Relaxed structures: P4/nmm LaCuOSe(102) on C2/m BiSe2(100)

1 cell of LaCuOSe(102) on 1 of BiSe2(100), with [010] along [010]; the film is strained by +3.0% and +1.9% in the plane and −1.8% along its normal. The learned potential PET-MAD placed the film on the substrate, for up to three pairs of terminations. DFT then relaxed up to 6 Å on each side of the interface, with the rest of the substrate held and the rest of the film rigid, and the same atoms of each slab alone.

The interface (16 Bi, 14 Cu, 14 La, 14 O and 46 Se atoms), relaxed in r2SCAN+rVV10:
104
Lattice="4.1622 0 0 0 12.1382 0 0 0 60.48" pbc="T T F"
Se 0.021 0.497 7.024
Bi 1.554 4.266 7.76
Se 2.446 6.601 8.232
Bi 2.107 12.075 8.813
Se 0.016 9.944 8.983
Se 3.591 4.073 9.633
Se 0.013 1.92 10.623
Se 0.012 8.915 11.133
Bi 2.103 6.903 11.513
Se 2.044 11.706 12.213
Bi 2.081 2.245 12.752
Se 0 5.174 12.903
Se 2.081 8.134 13.985
Bi 0 11.063 14.136
Se 0 1.593 14.707
Bi 0 6.488 15.295
Se 2.081 4.425 15.635
Se 2.081 11.265 16.289
Se 2.081 9.092 17.254
Se 2.081 3.793 17.908
Bi 0 1.731 18.248
Se 0 6.626 18.837
Bi 0 9.294 19.407
Se 2.081 0.084 19.558
Se 0 3.045 20.64
Bi 2.081 5.973 20.791
Se 2.081 8.642 21.362
Bi 2.081 1.398 21.95
Se 0 11.474 22.29
Se 0 6.176 22.944
Se 0 4.003 23.91
Se 0 10.842 24.564
Bi 2.081 8.78 24.904
Se 2.081 1.536 25.492
Bi 2.081 4.205 26.063
Se 0 7.133 26.214
Se 2.081 10.094 27.295
Bi 0 0.884 27.446
Se 4.146 3.569 27.971
Bi 4.152 8.412 28.668
Se 2.068 6.371 29.018
Se 2.102 1.104 29.594
Se 1.577 11.088 30.647
Bi 4.156 3.164 31.114
Se 2.066 5.289 31.142
Se 0.219 8.745 32.101
Bi 3.576 11.165 32.655
Se 2.056 2.606 32.997
O 2.101 7.111 34.678
Cu 1.962 1.101 35.008
Se 1.937 10.779 35.066
La 0.021 7.965 35.208
La 2.092 4.889 35.264
Se 4.1 2.192 35.786
O 0.012 5.735 35.995
Cu 3.898 11.895 36.13
O 2.082 4.456 37.581
Cu 2.165 10.4 37.659
Se 2.107 7.968 38.01
La 2.075 2.168 38.217
La 0.004 5.325 38.387
Se 0.067 11.522 38.518
Cu 0.034 9.045 38.978
O 0.001 3.056 39.076
O 2.091 1.606 40.497
Cu 2.092 7.638 40.533
Se 2.089 5.17 40.983
La 2.092 11.472 41.105
La 0.009 2.47 41.333
Se 0.01 8.765 41.458
O 0.011 0.192 41.94
Cu 0.009 6.291 41.908
Cu 2.092 4.842 43.448
O 2.091 10.949 43.412
Se 2.089 2.374 43.898
La 2.092 8.676 44.02
La 0.009 11.812 44.248
Se 0.01 5.969 44.374
Cu 0.009 3.495 44.823
O 0.011 9.534 44.856
O 2.091 8.153 46.327
Cu 2.092 2.046 46.363
Se 2.089 11.717 46.814
La 2.092 5.88 46.935
La 0.009 9.016 47.163
Se 0.01 3.174 47.289
Cu 0.009 0.699 47.739
O 0.011 6.739 47.771
O 2.091 5.311 49.232
Cu 2.1 11.311 49.295
Se 2.092 8.873 49.706
La 2.091 3.018 49.776
La 0.008 6.191 50.06
Se 0.016 0.315 50.182
O 0.01 3.87 50.641
Cu 0.015 9.966 50.708
O 2.091 2.504 52.125
Cu 2.088 8.707 52.182
La 2.086 0.216 52.759
Se 2.086 6.096 52.785
La 0.009 3.326 52.865
Cu 0.006 7.38 53.026
Se 0.003 9.789 53.156
O 0.013 1.106 53.477

The strained slab of P4/nmm LaCuOSe(102) alone (14 Cu, 14 La, 14 O and 14 Se atoms), relaxed in r2SCAN+rVV10:
56
Lattice="4.1622 0 0 0 12.1382 0 0 0 32" pbc="T T F"
O 2.086 7.232 6.622
Se 2.09 10.712 6.944
Cu 2.09 0.972 7.124
Se 0.008 2.26 7.342
La 2.087 5.012 7.257
La 0.007 8.136 7.349
O 0.005 5.846 7.983
Cu 0.01 11.741 7.952
Cu 2.089 10.503 9.385
O 2.086 4.495 9.484
Se 2.085 8.021 9.95
La 2.086 2.155 10.06
La 0.005 5.35 10.346
Se 0.005 11.617 10.43
Cu 0.004 9.183 10.829
O 0.004 3.046 10.9
O 2.085 1.617 12.362
Cu 2.086 7.649 12.398
Se 2.083 5.181 12.849
La 2.086 11.483 12.97
La 0.003 2.48 13.198
Se 0.004 8.776 13.324
O 0.005 0.203 13.806
Cu 0.003 6.302 13.774
Cu 2.086 4.853 15.313
O 2.085 10.959 15.277
Se 2.083 2.385 15.764
La 2.086 8.687 15.885
La 0.003 11.823 16.113
Se 0.004 5.98 16.239
Cu 0.003 3.506 16.689
O 0.005 9.545 16.721
Cu 2.086 2.057 18.229
O 2.085 8.163 18.193
Se 2.083 11.727 18.679
La 2.086 5.891 18.801
La 0.003 9.027 19.029
Se 0.004 3.184 19.154
Cu 0.003 0.71 19.604
O 0.005 6.749 19.636
O 2.085 5.322 21.097
Cu 2.094 11.322 21.16
La 2.084 3.029 21.641
Se 2.086 8.883 21.571
La 0.002 6.202 21.925
Se 0.01 0.326 22.047
O 0.004 3.88 22.506
Cu 0.009 9.977 22.573
O 2.085 2.515 23.991
Cu 2.082 8.718 24.048
La 2.079 0.226 24.625
La 0.003 3.337 24.731
Se 2.08 6.106 24.651
Cu 0 7.391 24.891
Se 4.159 9.8 25.021
O 0.007 1.116 25.343
